Relaxed structures: R-3 BaSnF6(10-10) on Fm-3m CdO(100)

1 cell of BaSnF6(10-10) on 5 of CdO(100), with [1-210] along [01-3]; the film is strained by +1.7% and +1.6% in the plane and −0.6% along its normal. The learned potential PET-MAD placed the film on the substrate, for up to three pairs of terminations. DFT then relaxed up to 6 Å on each side of the interface, with the rest of the substrate held and the rest of the film rigid, and the same atoms of each slab alone.

The interface (9 Ba, 50 Cd, 54 F, 50 O and 9 Sn atoms), relaxed in r2SCAN+rVV10:
172
Lattice="3.3274 6.6548 0 -6.6548 3.3274 0 0 0 56" pbc="T T F"
Cd -1.663 1.662 6.525
O -3.328 3.326 6.518
O 0 3.326 6.518
Cd -4.99 4.989 6.525
Cd -1.663 4.989 6.525
Cd 1.665 4.989 6.525
O -3.328 6.654 6.518
O 0 6.654 6.518
O 3.327 6.654 6.518
Cd -1.663 8.317 6.525
Cd -3.33 3.325 8.849
Cd -0.003 3.325 8.849
Cd -3.33 6.653 8.849
Cd -0.003 6.653 8.849
Cd 3.325 6.653 8.849
O -1.668 1.662 8.861
O -4.995 4.989 8.861
O -1.668 4.989 8.861
O 1.66 4.989 8.861
O -1.668 8.317 8.861
O 0 0 11.189
Cd -1.664 1.664 11.189
O -3.327 3.327 11.189
O 0 3.327 11.189
Cd -4.991 4.991 11.189
Cd -1.664 4.991 11.189
Cd 1.664 4.991 11.189
O -3.327 6.655 11.189
O 0 6.655 11.189
Cd -1.664 8.319 11.189
Cd 0 0 13.542
O -1.664 1.664 13.542
Cd -3.327 3.327 13.542
Cd 0 3.327 13.542
O -4.991 4.991 13.542
O -1.664 4.991 13.542
O 1.664 4.991 13.542
Cd -3.327 6.655 13.542
Cd 0 6.655 13.542
O -1.664 8.319 13.542
O 0 0 15.895
Cd -1.664 1.664 15.895
O -3.327 3.327 15.895
O 0 3.327 15.895
Cd -4.991 4.991 15.895
Cd -1.664 4.991 15.895
Cd 1.664 4.991 15.895
O -3.327 6.655 15.895
O 0 6.655 15.895
Cd -1.664 8.319 15.895
Cd 0 0 18.248
O -1.664 1.664 18.248
Cd -3.327 3.327 18.248
Cd 0 3.327 18.248
O -4.991 4.991 18.248
O -1.664 4.991 18.248
O 1.664 4.991 18.248
Cd -3.327 6.655 18.248
Cd 0 6.655 18.248
O -1.664 8.319 18.248
O 0 0 20.601
Cd -1.664 1.664 20.601
O -3.327 3.327 20.601
O 0 3.327 20.601
Cd -4.991 4.991 20.601
Cd -1.664 4.991 20.601
Cd 1.664 4.991 20.601
O -3.327 6.655 20.601
O 0 6.655 20.601
Cd -1.664 8.319 20.601
Cd 0 0 22.953
O -1.664 1.664 22.953
Cd -3.327 3.327 22.953
Cd 0 3.327 22.953
O -4.991 4.991 22.953
O -1.664 4.991 22.953
O 1.664 4.991 22.953
Cd -3.327 6.655 22.953
Cd 0 6.655 22.953
O -1.664 8.319 22.953
Cd -1.653 1.683 25.292
O -3.325 3.327 25.27
O 0.038 3.36 25.294
Cd -4.993 4.987 25.29
Cd -1.675 4.989 25.289
Cd 1.671 4.992 25.298
O 0.021 6.63 25.274
O 3.287 6.644 25.29
O -3.348 6.68 25.303
Cd -1.666 8.326 25.275
Cd -0.002 6.664 27.547
O -1.629 1.675 27.607
Cd -6.629 3.342 27.627
Cd -3.332 3.326 27.628
Cd -0.001 3.331 27.625
O -1.666 4.948 27.594
O -5.008 5.005 27.593
Cd -3.331 6.646 27.631
O -1.674 8.356 27.553
O 1.654 5.03 27.992
F -0.187 7.026 29.802
F -3.238 6.626 29.969
F -2.269 8.979 30.57
Ba 1.681 5.39 30.885
Sn -1.697 7.169 31.082
F -1.236 5.272 31.439
F -4.217 4.565 31.633
F -0.555 1.079 31.808
F -0.214 7.769 32.234
F 0.624 3.39 32.356
F -3.043 7.287 32.526
Sn -5.641 4.859 32.942
Ba -2.308 3.335 33.136
F -5.329 2.999 33.512
F 1.669 5.848 33.659
F -1.173 5.67 34.104
F -4.15 5.37 34.154
F -0.296 1.876 34.401
F 0.035 7.991 34.843
Sn 0.434 6.095 35.178
Ba -2.921 7.711 35.185
F 0.832 4.195 35.568
F -2.154 3.669 35.776
F -5.035 3.398 36.187
F 2.032 6.529 36.262
F -0.849 6.256 36.673
F -3.898 5.744 36.876
Ba -0.113 2.188 37.275
Sn -3.442 3.853 37.275
F -2.991 1.962 37.674
F -2.708 8.105 37.877
F 1.065 4.507 38.288
F -1.85 4.31 38.363
F -4.731 4.038 38.774
F 2.202 6.853 38.977
Ba -0.667 6.624 39.376
Sn -3.997 8.29 39.376
F -3.545 6.399 39.775
F 0.065 2.56 39.978
F -2.817 2.289 40.389
F -2.405 8.747 40.464
F 1.369 5.147 40.875
F -1.68 4.635 41.077
Sn -1.224 2.744 41.477
Ba -4.549 4.406 41.476
F -0.772 0.853 41.875
F -0.49 6.996 42.078
F -3.372 6.725 42.49
F 0.368 3.201 42.565
F -2.512 2.929 42.976
F -2.234 9.071 43.178
Ba 1.546 5.553 43.615
Sn -1.783 7.185 43.565
F -1.35 5.305 43.996
F -4.364 4.702 44.315
F -0.543 1.207 44.575
F -0.213 7.655 44.663
F -3.06 7.39 45.073
F 0.658 3.552 45.257
Ba -2.305 3.28 45.687
Sn -5.682 4.997 45.775
F -5.296 3.118 46.309
F 1.648 5.961 46.291
F -1.161 5.591 46.805
F -4.082 5.389 46.901
F -0.411 1.958 47.118
F 0.035 8.026 47.401
Ba -2.98 7.723 47.697
Sn 0.448 6.129 47.892
F 0.935 4.241 48.207
F 2.109 6.432 48.898
F -0.936 6.457 49.259

The strained slab of R-3 BaSnF6(10-10) alone (9 Ba, 54 F and 9 Sn atoms), relaxed in r2SCAN+rVV10:
72
Lattice="3.3274 6.6548 0 -6.6548 3.3274 0 0 0 33.6" pbc="T T F"
F -0.41 6.864 6.954
F -3.444 6.878 7.318
F -2.266 9.07 7.997
Sn -1.787 7.188 8.323
Ba 1.642 5.593 8.487
F -1.376 5.295 8.81
F -4.261 4.713 9.078
F -0.583 1.25 9.293
F -0.179 7.728 9.404
F 0.621 3.537 9.873
F -2.997 7.367 9.909
Sn -5.645 4.992 10.417
Ba -2.368 3.376 10.507
F -5.329 3.112 10.93
F 1.706 5.928 11.107
F -1.139 5.666 11.524
F -4.132 5.46 11.612
F -0.308 1.956 11.871
F 0.008 8.012 12.194
Sn 0.435 6.131 12.616
Ba -2.895 7.765 12.576
F 0.867 4.245 12.997
F -2.159 3.727 13.203
F -5.041 3.456 13.614
F 2.026 6.587 13.689
F -0.854 6.314 14.1
F -3.903 5.802 14.302
Ba -0.118 2.246 14.701
Sn -3.448 3.911 14.702
F -2.996 2.02 15.1
F -2.714 8.163 15.303
F 1.06 4.565 15.715
F -1.856 4.368 15.79
F -4.736 4.096 16.201
F 2.197 6.911 16.403
Ba -0.673 6.682 16.802
Sn -4.002 8.348 16.802
F -3.551 6.457 17.201
F 0.059 2.618 17.404
F -2.823 2.347 17.816
F -2.41 8.805 17.891
F 1.364 5.205 18.302
F -1.685 4.693 18.504
Sn -1.229 2.802 18.903
Ba -4.554 4.464 18.903
F -0.778 0.911 19.302
F -0.495 7.054 19.505
F -3.377 6.783 19.916
F 0.362 3.259 19.991
F -2.518 2.986 20.403
F -2.24 9.129 20.605
Ba 1.54 5.611 21.041
Sn -1.788 7.243 20.992
F -1.355 5.363 21.422
F -4.37 4.759 21.741
F -0.548 1.265 22.002
F -0.218 7.713 22.09
F -3.066 7.448 22.5
F 0.653 3.609 22.684
Ba -2.311 3.338 23.114
Sn -5.687 5.054 23.202
F -5.301 3.176 23.736
F 1.642 6.019 23.717
F -1.166 5.649 24.232
F -4.087 5.447 24.328
F -0.416 2.016 24.544
F 0.029 8.084 24.828
Ba -2.986 7.781 25.124
Sn 0.442 6.187 25.319
F 0.93 4.299 25.634
F 2.104 6.49 26.324
F -0.941 6.515 26.686
